Relaxed structures from a DFT study of these cases:
- tetrakis(tert-butoxo)hafnium adsorbed on a full inhibitor layer of ethanol (bound by EtOH → C2H5O* + ½ H2; 6.7 per nm²) on bare W(110)
- the reaction Hf(OtBu)4 → C16H35HfO4* + H* (by C-H scission; Hf(OtBu)4 = tetrakis(tert-butoxo)hafnium) at a full inhibitor layer of ethanol (bound by EtOH → C2H5O* + ½ H2; 6.7 per nm²) on bare W(110)
- the reaction [C2H5O]* + Hf(OtBu)4 → OtBu* + [C2H5O]Hf(OtBu)3 (Hf(OtBu)4 = tetrakis(tert-butoxo)hafnium) at a full inhibitor layer of ethanol (bound by EtOH → C2H5O* + ½ H2; 6.7 per nm²) on bare W(110)
- the reaction Hf(OtBu)4 → Hf(OtBu)3* + OtBu* (Hf(OtBu)4 = tetrakis(tert-butoxo)hafnium) at a full inhibitor layer of ethanol (bound by EtOH → C2H5O* + ½ H2; 6.7 per nm²) on bare W(110)
- tetrakis(tert-butoxo)hafnium adsorbed on a full inhibitor layer of ethanol (bound by EtOH → C2H5O* + ½ H2; 6.7 per nm²), less one molecule per cell, on bare W(110)
- the reaction Hf(OtBu)4 → C16H35HfO4* + H* (by C-H scission; Hf(OtBu)4 = tetrakis(tert-butoxo)hafnium) at a full inhibitor layer of ethanol (bound by EtOH → C2H5O* + ½ H2; 6.7 per nm²), less one molecule per cell, on bare W(110)
- the reaction Hf(OtBu)4 → Hf(OtBu)3* + OtBu* (Hf(OtBu)4 = tetrakis(tert-butoxo)hafnium) at a full inhibitor layer of ethanol (bound by EtOH → C2H5O* + ½ H2; 6.7 per nm²), less one molecule per cell, on bare W(110)
- the reaction [C2H5O]* + Hf(OtBu)4 → OtBu* + [C2H5O]Hf(OtBu)3 (Hf(OtBu)4 = tetrakis(tert-butoxo)hafnium) at a full inhibitor layer of ethanol (bound by EtOH → C2H5O* + ½ H2; 6.7 per nm²), less one molecule per cell, on bare W(110)

They can include metastable forms and reference structures, such as a clean host or a free molecule. Learned potentials proposed many of the starting structures, and made any amorphous part.

A slab (C36H86HfO14W84), relaxed in r2SCAN+rVV10 with the first 42 atoms held:
221
Lattice="12.9382 0 0 -5.9863 11.47 0 0 0 32.5" pbc="T T F"
W 3.862 0.273 6
W 11.586 0.819 6
W 6.373 1.365 6
W 1.159 1.912 6
W 8.883 2.458 6
W 3.669 3.004 6
W -1.545 3.55 6
W 6.179 4.096 6
W 0.965 4.643 6
W 8.69 5.189 6
W 3.476 5.735 6
W -1.738 6.281 6
W 5.986 6.827 6
W 0.772 7.374 6
W 8.497 7.92 6
W 3.283 8.466 6
W -1.931 9.012 6
W 5.793 9.558 6
W 0.579 10.104 6
W -4.635 10.651 6
W 3.09 11.197 6
W 0 0 8.235
W 7.724 0.546 8.235
W 2.51 1.092 8.235
W 10.235 1.639 8.235
W 5.021 2.185 8.235
W -0.193 2.731 8.235
W 7.531 3.277 8.235
W 2.317 3.823 8.235
W 10.042 4.37 8.235
W 4.828 4.916 8.235
W -0.386 5.462 8.235
W 7.338 6.008 8.235
W 2.124 6.554 8.235
W -3.09 7.101 8.235
W 4.635 7.647 8.235
W -0.579 8.193 8.235
W 7.145 8.739 8.235
W 1.931 9.285 8.235
W -3.283 9.832 8.235
W 4.441 10.378 8.235
W -0.772 10.924 8.235
W 8.889 2.467 10.447
W 3.862 0.27 10.486
W 11.579 0.81 10.481
W 6.376 1.38 10.461
W 1.157 1.914 10.472
W 3.664 3.011 10.497
W -1.547 3.548 10.475
W 6.194 4.11 10.455
W 0.962 4.644 10.483
W 8.698 5.2 10.477
W 3.485 5.75 10.489
W -1.731 6.293 10.465
W 5.99 6.838 10.475
W 0.765 7.377 10.469
W 8.503 7.913 10.479
W 3.283 8.464 10.466
W -1.93 9.011 10.48
W 5.771 9.529 10.523
W 0.57 10.092 10.463
W -4.638 10.647 10.467
W 3.089 11.187 10.477
W 7.713 0.578 12.522
W 10.046 4.38 12.549
W 0.063 0.048 12.629
W 5.107 2.216 12.636
W -0.276 2.698 12.636
W 4.817 4.928 12.601
W 2.179 6.516 12.592
W -0.532 8.139 12.646
W 7.118 8.687 12.621
W -3.195 9.846 12.645
W 2.422 1.024 12.651
W 10.24 1.667 12.691
W 7.492 3.291 12.683
W 2.351 3.746 12.712
W -0.342 5.465 12.687
W 7.346 6.036 12.656
W -3.075 7.117 12.697
W 1.917 9.307 12.676
W 4.289 10.378 12.69
W -0.803 10.963 12.677
W 4.651 7.698 12.888
O 3.135 5.189 14.079
O 6.695 10.11 14.179
O 10.265 0.291 14.312
O 5.042 0.911 14.293
O 2.573 2.327 14.308
O -0.057 4.055 14.307
O 7.315 4.657 14.345
O -3.378 8.541 14.333
O 0.655 8.81 14.33
O 4.732 7.72 14.821
H 2.379 11.427 15.047
H 6.877 1.399 15.093
H -1.946 4.032 15.116
H 1.153 6.979 15.123
H 0.878 1.632 15.232
H 9.189 4.485 15.185
H -1.554 8.898 15.229
H -4.669 10.869 15.243
C 9.383 0.169 15.422
C 5.86 1.14 15.435
C -0.91 3.857 15.439
C 8.21 4.924 15.425
C 7.367 10.282 15.437
C 1.833 2.098 15.511
C 3.076 5.259 15.523
H 8.361 6.005 15.489
H 5.968 6.248 15.528
H 6.661 7.843 15.5
C 0.921 7.996 15.473
C -2.606 8.781 15.509
H 9.136 2.276 15.655
H -0.853 2.804 15.734
C 5.739 7.298 15.72
H 2.94 8.673 15.709
H 3.916 3.322 15.846
H 5.1 4.607 15.825
H 2.054 5.001 15.805
H 3.264 6.301 15.778
H 7.692 9.303 15.792
H 0.186 10.528 15.759
H 3.006 0.355 15.929
H 5.472 2.025 15.948
H -2.929 9.736 15.936
H 1.61 3.06 15.974
H 3.696 10.757 15.993
H 12.176 0.477 16.117
C 4.093 4.347 16.149
H -2.518 6.711 16.073
H -0.006 7.925 16.055
C 9.405 1.415 16.27
H -0.473 5.796 16.251
C 2.041 8.553 16.315
C -0.106 11.404 16.339
C 2.599 1.211 16.468
C -2.789 7.671 16.519
C 6.478 10.95 16.45
H 7.374 3.34 16.627
C -0.555 4.764 16.593
H 5.57 10.369 16.606
H 10.393 1.588 16.696
C 7.69 4.377 16.738
H 1.772 9.507 16.767
H -1.084 11.217 16.784
H 3.426 1.737 16.945
H -3.826 7.615 16.862
H 6.6 0.08 17.149
H 8.688 1.329 17.092
H 0.382 4.478 17.077
H 6.842 4.953 17.11
H 2.271 7.855 17.121
H 4.041 4.417 17.24
C 5.339 7.499 17.17
H 1.931 0.857 17.257
H 4.995 8.518 17.349
H -1.342 4.718 17.351
H -2.149 7.843 17.389
H 7.001 11.027 17.406
H 8.482 4.414 17.492
H 4.543 6.816 17.471
H 6.201 7.312 17.817
H 5.459 2.47 18.142
H -0.393 1.968 18.202
H 0.909 6.647 18.361
H 11.155 1.132 18.917
H 4.066 0.535 19.002
C 11.877 1.937 19.066
H 6.872 1.976 19.09
C 5.944 2.553 19.116
H 11.339 2.886 19.118
H 3.096 7.708 19.218
H 6.192 3.603 19.286
C 0.468 6.84 19.339
H -0.029 7.814 19.309
H 1.197 0.393 19.456
H -0.282 6.069 19.531
H -0.514 11.418 19.906
C 4.6 0.604 19.951
C 5.013 2.051 20.212
O 3.848 2.856 20.196
C 2.604 7.874 20.176
H 2.159 8.871 20.171
H 6.762 11.021 20.175
C 0.495 0.393 20.293
C -0.258 1.72 20.343
O 0.688 2.765 20.45
O 2.185 5.538 20.36
C 1.546 6.802 20.418
H 3.939 0.252 20.747
Hf 2.289 3.699 20.957
H 3.362 7.833 20.961
H 1.064 0.251 21.215
H 11.013 0.986 21.525
H 6.58 1.571 21.638
C 11.769 1.773 21.566
C 5.677 2.182 21.58
H 11.265 2.74 21.615
H 5.948 3.223 21.767
C 0.921 6.973 21.801
H 0.421 7.94 21.891
H 0.182 6.187 21.981
H 4.988 1.86 22.364
H -0.581 1.642 22.476
H 1.692 6.906 22.571
O 2.411 3.63 22.863
H 1.503 1.491 24.114
H 3.271 1.532 24.208
C 2.335 3.479 24.265
H 0.181 3.63 24.265
H 4.464 3.736 24.503
H 1.017 5.175 24.49
C 2.354 1.987 24.586
H 3.533 5.238 24.616
C 1.034 4.114 24.746
C 3.541 4.18 24.881
H 2.301 1.817 25.663
H 0.926 4.015 25.828
H 3.532 4.092 25.969

A slab (C36H86HfO14W84), relaxed in r2SCAN+rVV10 with the first 42 atoms held:
221
Lattice="12.9382 0 0 -5.9863 11.47 0 0 0 32.5" pbc="T T F"
W 3.862 0.273 6
W 11.586 0.819 6
W 6.373 1.365 6
W 1.159 1.912 6
W 8.883 2.458 6
W 3.669 3.004 6
W -1.545 3.55 6
W 6.179 4.096 6
W 0.965 4.643 6
W 8.69 5.189 6
W 3.476 5.735 6
W -1.738 6.281 6
W 5.986 6.827 6
W 0.772 7.374 6
W 8.497 7.92 6
W 3.283 8.466 6
W -1.931 9.012 6
W 5.793 9.558 6
W 0.579 10.104 6
W -4.635 10.651 6
W 3.09 11.197 6
W 0 0 8.235
W 7.724 0.546 8.235
W 2.51 1.092 8.235
W 10.235 1.639 8.235
W 5.021 2.185 8.235
W -0.193 2.731 8.235
W 7.531 3.277 8.235
W 2.317 3.823 8.235
W 10.042 4.37 8.235
W 4.828 4.916 8.235
W -0.386 5.462 8.235
W 7.338 6.008 8.235
W 2.124 6.554 8.235
W -3.09 7.101 8.235
W 4.635 7.647 8.235
W -0.579 8.193 8.235
W 7.145 8.739 8.235
W 1.931 9.285 8.235
W -3.283 9.832 8.235
W 4.441 10.378 8.235
W -0.772 10.924 8.235
W 8.889 2.464 10.446
W 3.862 0.269 10.489
W 11.578 0.809 10.48
W 6.375 1.377 10.463
W 1.159 1.917 10.47
W 3.664 3.009 10.497
W -1.547 3.549 10.473
W 6.192 4.107 10.455
W 0.961 4.644 10.482
W 8.696 5.198 10.477
W 3.484 5.751 10.489
W -1.731 6.293 10.465
W 5.989 6.836 10.476
W 0.764 7.378 10.47
W 8.503 7.911 10.475
W 3.284 8.467 10.472
W -1.931 9.011 10.479
W 5.77 9.528 10.522
W 0.571 10.09 10.463
W -4.637 10.647 10.462
W 3.09 11.183 10.48
W 7.715 0.568 12.522
W 10.041 4.38 12.549
W 0.06 0.059 12.61
W 5.105 2.209 12.637
W -0.281 2.705 12.637
W 4.81 4.922 12.6
W 2.176 6.512 12.595
W -0.541 8.142 12.648
W 7.12 8.68 12.607
W -3.212 9.849 12.644
W 2.421 1.025 12.654
W 10.241 1.673 12.687
W 7.488 3.284 12.681
W 2.347 3.747 12.716
W -0.348 5.469 12.687
W 7.341 6.029 12.656
W -3.086 7.117 12.691
W 1.921 9.301 12.681
W 4.299 10.378 12.721
W -0.804 10.954 12.678
W 4.642 7.684 12.882
O 3.121 5.18 14.093
O 6.529 10.132 14.108
O 10.189 0.323 14.316
O 5.009 0.898 14.286
O 2.56 2.334 14.315
O -0.082 4.063 14.312
O 7.294 4.645 14.341
O -3.441 8.547 14.327
O 0.644 8.817 14.331
O 4.761 7.724 14.817
H 8.233 0.108 14.952
H -1.978 4.065 15.103
H 1.089 6.974 15.127
H 6.77 1.491 15.171
H 0.829 1.657 15.179
H 9.144 4.439 15.22
H -1.642 8.954 15.251
H -4.827 10.721 15.257
C 9.25 0.219 15.377
C -0.948 3.869 15.434
C 8.167 4.889 15.442
H 6.734 7.526 15.357
C 7.139 10.247 15.412
C 5.762 1.156 15.466
C 1.792 2.082 15.495
C 3.065 5.284 15.534
H 8.332 5.965 15.523
C 0.874 7.996 15.476
C -2.694 8.796 15.517
H 5.759 6.107 15.578
H 9.156 2.323 15.71
H -0.913 2.812 15.722
H 4.997 4.357 15.672
C 5.74 7.191 15.685
H 2.906 0.292 15.834
H 2.032 5.075 15.824
H 3.293 6.324 15.76
H 2.916 8.599 15.765
H 7.32 9.24 15.79
H 0.2 10.557 15.761
H 3.456 10.755 15.91
H 12.14 0.587 16.018
H 5.288 1.997 15.978
H 1.588 3.032 15.993
H -0.063 7.947 16.043
H -3.057 9.732 15.952
H -2.547 6.723 16.055
H 3.685 3.336 16.222
C 4.043 4.356 16.205
C 9.329 1.415 16.29
H -0.511 5.797 16.267
C 1.993 8.518 16.343
C -0.159 11.403 16.347
C 2.51 1.123 16.419
C 6.298 11.037 16.374
C -2.848 7.668 16.511
H 5.318 10.582 16.504
H 7.289 3.302 16.61
C -0.589 4.761 16.597
C 7.608 4.336 16.736
H 10.308 1.487 16.764
H -3.884 7.58 16.849
H 1.746 9.487 16.778
H -1.137 11.153 16.759
H 3.342 1.588 16.949
H 8.57 1.345 17.074
H 0.353 4.468 17.068
H 6.753 4.914 17.087
C 5.486 7.575 17.129
H 6.514 0.105 17.181
H 1.816 0.737 17.169
H 4.215 4.683 17.235
H 2.165 7.819 17.165
H 5.435 8.657 17.252
H 6.794 11.061 17.346
H -1.369 4.703 17.36
H -2.217 7.849 17.386
H 8.378 4.364 17.513
H 4.547 7.152 17.491
H 6.294 7.197 17.763
H 5.322 2.758 18.193
H -0.106 1.934 18.312
H 0.473 6.524 18.394
H 11.236 1.429 18.893
H 2.955 6.506 18.949
H 6.715 2.122 19.081
C 5.639 2.304 19.133
H 5.126 1.347 19.245
C -0.796 1.978 19.157
H 5.596 5.072 19.23
H 0.222 8.099 19.165
H -1.056 3.024 19.332
C 0.265 7.021 19.342
H -4.975 11.363 19.37
H 2.777 8.14 19.617
H -0.71 6.684 19.699
C 2.724 7.075 19.853
H 6.376 10.788 19.919
H 7.046 4.489 20.065
C 5.96 4.585 20.136
C -5.706 11.414 20.179
C 5.296 3.222 20.302
O 3.893 3.416 20.31
C -0.143 1.392 20.405
C 1.343 6.676 20.364
O 1.337 5.272 20.554
H 3.487 6.844 20.6
O 1.016 2.146 20.692
H 5.723 5.225 20.989
Hf 2.162 3.628 21.132
H -5.242 11.014 21.083
H 10.94 0.911 21.43
C 11.848 1.493 21.599
C 5.708 2.582 21.625
H 1.052 8.43 21.61
H 5.219 1.611 21.74
H 6.789 2.433 21.669
C 1.048 7.342 21.704
H 11.566 2.535 21.766
H 0.068 7.028 22.07
H 1.801 7.053 22.441
H 12.34 1.117 22.498
H 5.408 3.22 22.459
O 2.411 3.728 23.028
H 0.116 3.432 24.305
H 1.817 1.588 24.444
C 2.254 3.701 24.432
H 0.634 5.126 24.367
H 3.533 1.975 24.641
H 3.081 5.682 24.656
C 0.826 4.126 24.761
H 4.276 4.379 24.767
C 2.521 2.278 24.913
C 3.261 4.675 25.037
H 0.657 4.137 25.839
H 2.413 2.203 25.997
H 3.181 4.695 26.125

A slab (C20H50O10W84), relaxed in r2SCAN+rVV10 with the first 42 atoms held:
164
Lattice="12.9382 0 0 -5.9863 11.47 0 0 0 25" pbc="T T F"
W 3.862 0.273 6
W 11.586 0.819 6
W 6.373 1.365 6
W 1.159 1.912 6
W 8.883 2.458 6
W 3.669 3.004 6
W -1.545 3.55 6
W 6.179 4.096 6
W 0.965 4.643 6
W 8.69 5.189 6
W 3.476 5.735 6
W -1.738 6.281 6
W 5.986 6.827 6
W 0.772 7.374 6
W 8.497 7.92 6
W 3.283 8.466 6
W -1.931 9.012 6
W 5.793 9.558 6
W 0.579 10.104 6
W -4.635 10.651 6
W 3.09 11.197 6
W 0 0 8.235
W 7.724 0.546 8.235
W 2.51 1.092 8.235
W 10.235 1.639 8.235
W 5.021 2.185 8.235
W -0.193 2.731 8.235
W 7.531 3.277 8.235
W 2.317 3.823 8.235
W 10.042 4.37 8.235
W 4.828 4.916 8.235
W -0.386 5.462 8.235
W 7.338 6.008 8.235
W 2.124 6.554 8.235
W -3.09 7.101 8.235
W 4.635 7.647 8.235
W -0.579 8.193 8.235
W 7.145 8.739 8.235
W 1.931 9.285 8.235
W -3.283 9.832 8.235
W 4.441 10.378 8.235
W -0.772 10.924 8.235
W 8.898 2.483 10.448
W 3.868 0.285 10.481
W 11.586 0.825 10.474
W 6.374 1.363 10.467
W 1.165 1.903 10.473
W 3.678 3.01 10.507
W -1.522 3.579 10.462
W 6.201 4.105 10.454
W 0.982 4.663 10.479
W 8.717 5.221 10.491
W 3.49 5.738 10.503
W -1.738 6.287 10.477
W 5.984 6.833 10.475
W 0.747 7.353 10.49
W 8.492 7.912 10.466
W 3.262 8.439 10.454
W -1.95 8.994 10.485
W 5.785 9.546 10.495
W 0.565 10.092 10.463
W -4.642 10.656 10.465
W 3.085 11.201 10.45
W -0.215 2.768 12.524
W 7.767 0.553 12.556
W 7.534 3.229 12.609
W 10.052 4.377 12.636
W 4.869 4.922 12.637
W 7.343 6.034 12.636
W -0.565 8.178 12.638
W 7.162 8.697 12.64
W 1.948 9.321 12.599
W -3.241 9.887 12.564
W 4.346 10.33 12.553
W 2.406 1.079 12.655
W 10.249 1.646 12.657
W 5.155 2.217 12.671
W 2.328 3.79 12.691
W 2.123 6.551 12.664
W -0.806 10.936 12.686
W 0.052 0.01 12.786
W -0.43 5.423 12.873
W -3.024 7.172 12.876
W 4.699 7.713 12.852
O 11.025 0.163 14.061
O 8.337 4.544 14.077
O 3.164 5.187 14.066
O 1.222 8.056 14.14
O 5.037 0.876 14.3
O 2.474 2.386 14.341
O 7.216 9.995 14.333
O -0.315 5.219 14.812
O -3.07 7.291 14.812
O 4.666 7.774 14.791
H -3.817 10.509 14.979
H 0.812 1.456 15.124
H 6.894 0.824 15.206
C -4.69 9.915 15.329
C 1.492 2.284 15.379
H 0.889 3.2 15.377
H 7.353 3.341 15.435
H -1.457 3.648 15.442
C 8.226 4.002 15.426
H 2.802 8.432 15.388
C 1.718 8.55 15.424
H -4.385 8.871 15.394
H 3.656 10.95 15.408
C 4.696 11.298 15.425
C 5.825 0.884 15.483
C 3.181 5.18 15.509
H -1.963 8.858 15.499
H 1.492 9.621 15.457
H 9.114 3.383 15.557
H 5.282 4.794 15.568
H -1.189 7.28 15.612
H 6.444 8.298 15.636
H 4.279 3.351 15.7
C -1.235 4.683 15.742
H -2.18 5.235 15.678
H 6.085 6.591 15.671
C -2.142 7.801 15.744
H 5.339 10.465 15.708
H 2.225 4.772 15.844
H 3.244 6.224 15.812
C 5.637 7.581 15.792
H -0.436 10.262 15.817
H 5.672 1.841 15.997
C 4.365 4.393 16.005
H 10.115 1.789 16.087
H 8.563 6.002 16.118
C 10.837 1.012 16.344
H 11.837 1.444 16.281
H 1.049 6.761 16.403
C -0.552 11.195 16.37
C 8.126 5.076 16.488
C 1.137 7.825 16.613
H -5.554 11.43 16.61
H 2.797 1.188 16.688
C 2.118 2.04 16.736
C -5.148 10.424 16.678
H -1.596 11.271 16.68
H 7.095 5.267 16.782
H 0.157 8.205 16.894
H 2.673 2.904 17.095
H 4.439 4.451 17.095
H 7.027 9.774 17.112
H 0.255 4.181 17.234
C -0.699 4.707 17.161
C -2.629 7.683 17.179
C 5.059 7.762 17.184
H -3.626 8.113 17.293
H 4.613 8.755 17.292
H 0.079 11.159 17.262
H 10.658 0.699 17.377
H 8.674 4.766 17.382
H 4.293 7.021 17.415
H -4.297 10.45 17.363
H 1.338 1.817 17.468
H -0.555 5.726 17.523
H -2.668 6.648 17.515
H 1.806 7.959 17.469
H -1.409 4.208 17.828
H -1.953 8.229 17.843
H 5.855 7.664 17.928

A slab (C36H86HfO14W84), relaxed in r2SCAN+rVV10 with the first 42 atoms held:
221
Lattice="12.9382 0 0 -5.9863 11.47 0 0 0 32.5" pbc="T T F"
W 3.862 0.273 6
W 11.586 0.819 6
W 6.373 1.365 6
W 1.159 1.912 6
W 8.883 2.458 6
W 3.669 3.004 6
W -1.545 3.55 6
W 6.179 4.096 6
W 0.965 4.643 6
W 8.69 5.189 6
W 3.476 5.735 6
W -1.738 6.281 6
W 5.986 6.827 6
W 0.772 7.374 6
W 8.497 7.92 6
W 3.283 8.466 6
W -1.931 9.012 6
W 5.793 9.558 6
W 0.579 10.104 6
W -4.635 10.651 6
W 3.09 11.197 6
W 0 0 8.235
W 7.724 0.546 8.235
W 2.51 1.092 8.235
W 10.235 1.639 8.235
W 5.021 2.185 8.235
W -0.193 2.731 8.235
W 7.531 3.277 8.235
W 2.317 3.823 8.235
W 10.042 4.37 8.235
W 4.828 4.916 8.235
W -0.386 5.462 8.235
W 7.338 6.008 8.235
W 2.124 6.554 8.235
W -3.09 7.101 8.235
W 4.635 7.647 8.235
W -0.579 8.193 8.235
W 7.145 8.739 8.235
W 1.931 9.285 8.235
W -3.283 9.832 8.235
W 4.441 10.378 8.235
W -0.772 10.924 8.235
W 8.888 2.475 10.445
W 3.268 8.454 10.448
W 3.867 0.281 10.476
W 11.592 0.831 10.489
W 6.372 1.377 10.474
W 1.149 1.906 10.484
W 3.675 3.017 10.501
W -1.53 3.559 10.478
W 6.2 4.105 10.457
W 0.966 4.651 10.472
W 8.709 5.219 10.489
W 3.498 5.749 10.488
W -1.734 6.302 10.46
W 5.998 6.835 10.472
W 0.762 7.38 10.471
W 8.492 7.912 10.473
W -1.946 8.99 10.498
W 5.778 9.546 10.5
W 0.565 10.097 10.474
W -4.646 10.648 10.466
W 3.076 11.196 10.461
W 10.088 4.396 12.523
W 7.761 0.56 12.561
W 2.418 1.062 12.614
W 4.883 4.965 12.601
W 2.194 6.507 12.584
W 7.156 8.687 12.632
W -3.226 9.882 12.572
W 4.322 10.335 12.561
W 10.273 1.69 12.66
W 5.121 2.199 12.691
W -0.216 2.785 12.673
W 7.482 3.301 12.691
W 2.374 3.777 12.679
W -0.301 5.477 12.685
W 7.378 6.042 12.674
W -0.533 8.141 12.68
W 1.904 9.337 12.66
W -0.812 10.965 12.671
W 0.023 0.051 12.754
W -3.015 7.136 12.908
W 4.675 7.731 12.864
H 8.552 1.907 13.691
O 11.043 0.147 14.042
O 3.225 5.171 14.065
O 2.808 2.353 14.223
O 5.204 0.824 14.311
O 0.818 8.663 14.348
O 7.231 9.989 14.288
O -0.064 4.206 14.368
O 7.479 4.582 14.359
O -3.006 7.344 14.836
O 4.622 7.822 14.794
H -3.676 9.879 14.795
H 2.362 7.439 14.912
H 7.146 0.817 15.049
H 9.434 4.791 14.987
C -4.653 10.222 15.214
H 1.127 1.81 15.25
H -1.781 3.548 15.301
H 0.743 6.835 15.336
C 1.374 7.731 15.289
H -4.57 11.296 15.339
C 6.108 0.863 15.424
C 8.461 4.465 15.389
H -1.46 5.278 15.429
H -1.048 7.535 15.387
C 4.788 11.279 15.429
C 2.124 2.206 15.48
C -0.992 4.29 15.469
H 5.426 4.612 15.492
C 3.359 5.204 15.507
H 6.5 8.099 15.521
H 3.699 11.3 15.546
H 5.133 10.255 15.569
H 4.316 3.283 15.729
H 8.54 3.403 15.658
H 5.902 6.47 15.662
C -2.04 7.844 15.733
H -2.048 8.943 15.68
H 3.555 6.24 15.765
C 5.614 7.517 15.762
H -0.056 10.249 15.785
H 3.239 0.428 15.922
H 5.995 1.835 15.915
H 1.975 3.193 15.906
H 2.389 4.93 15.927
C 4.488 4.325 15.974
H 12.536 0.768 16.197
H 11.079 1.782 16.222
H 8.154 6.358 16.34
C 11.456 0.769 16.363
C 2.872 1.311 16.441
C -0.108 11.175 16.357
H 8.152 8.477 16.471
C 8.117 5.3 16.597
H 2.189 9.221 16.623
C -4.847 9.559 16.553
C 1.554 8.333 16.663
C -0.343 4.086 16.818
H 3.729 1.81 16.893
H 0.053 3.078 16.939
H -1.068 11.23 16.869
H 0.458 4.809 16.99
H 7.125 5.052 16.975
H 7.13 9.837 16.989
H 4.611 4.425 17.057
H 0.6 8.61 17.112
H 0.689 11.173 17.112
H 2.204 1 17.248
H 8.78 1.133 17.249
C -2.232 7.396 17.167
C 5.154 7.815 17.175
H -4.055 9.896 17.227
H -2.077 6.324 17.289
H 2.03 7.595 17.314
H 4.829 8.852 17.281
H 11.257 0.491 17.399
H 8.834 5.102 17.398
H 4.326 7.174 17.484
H -1.09 4.238 17.603
H -3.22 7.639 17.552
H 7.189 2.956 17.696
H -1.497 7.916 17.786
H 5.983 7.644 17.868
C 8.619 0.781 18.262
H 0.415 0.207 18.53
H 6.032 1.854 18.462
C 6.887 2.511 18.644
H 3.229 11.414 18.61
H -0.168 6.441 18.829
H 1.324 2.517 19.021
C 8.046 1.719 19.238
H 6.583 3.313 19.322
O 9.061 2.721 19.627
C -5.483 11.408 19.583
H 0.895 5.346 19.721
H -4.523 10.909 19.738
C 0.243 6.218 19.813
H 6.654 10.706 19.824
H -2.296 7.322 19.954
C 1.462 2.202 20.058
H 0.845 7.069 20.139
O -0.882 1.769 20.206
H 2.463 1.778 20.166
H 6.821 0.297 20.317
O -1.629 4.825 20.32
C 0.386 1.189 20.445
C 7.615 1.018 20.521
Hf 10.66 3.027 20.666
H 1.392 3.088 20.693
C -0.883 5.929 20.803
C -1.83 7.121 20.918
H 8.459 0.483 20.964
H 7.251 1.749 21.246
H -1.3 8.017 21.247
H -2.619 6.898 21.64
C 0.494 0.837 21.926
H 0.356 4.716 22.102
H 12.633 0.147 22.205
H 1.455 0.369 22.151
C -0.302 5.586 22.174
H 0.395 1.739 22.534
O 10.309 2.838 22.54
H 0.276 6.42 22.576
H -1.107 5.35 22.873
H 8.125 1.651 23.485
H 8.298 4.165 23.584
H 9.553 0.653 23.796
C 9.922 2.778 23.898
C 9.025 1.56 24.095
H 9.812 4.929 24.094
C 9.166 4.06 24.237
H 11.712 1.732 24.502
H -1.09 3.497 24.565
C 11.182 2.653 24.75
H 8.729 1.463 25.141
H 8.824 4.052 25.273
H 10.932 2.634 25.813
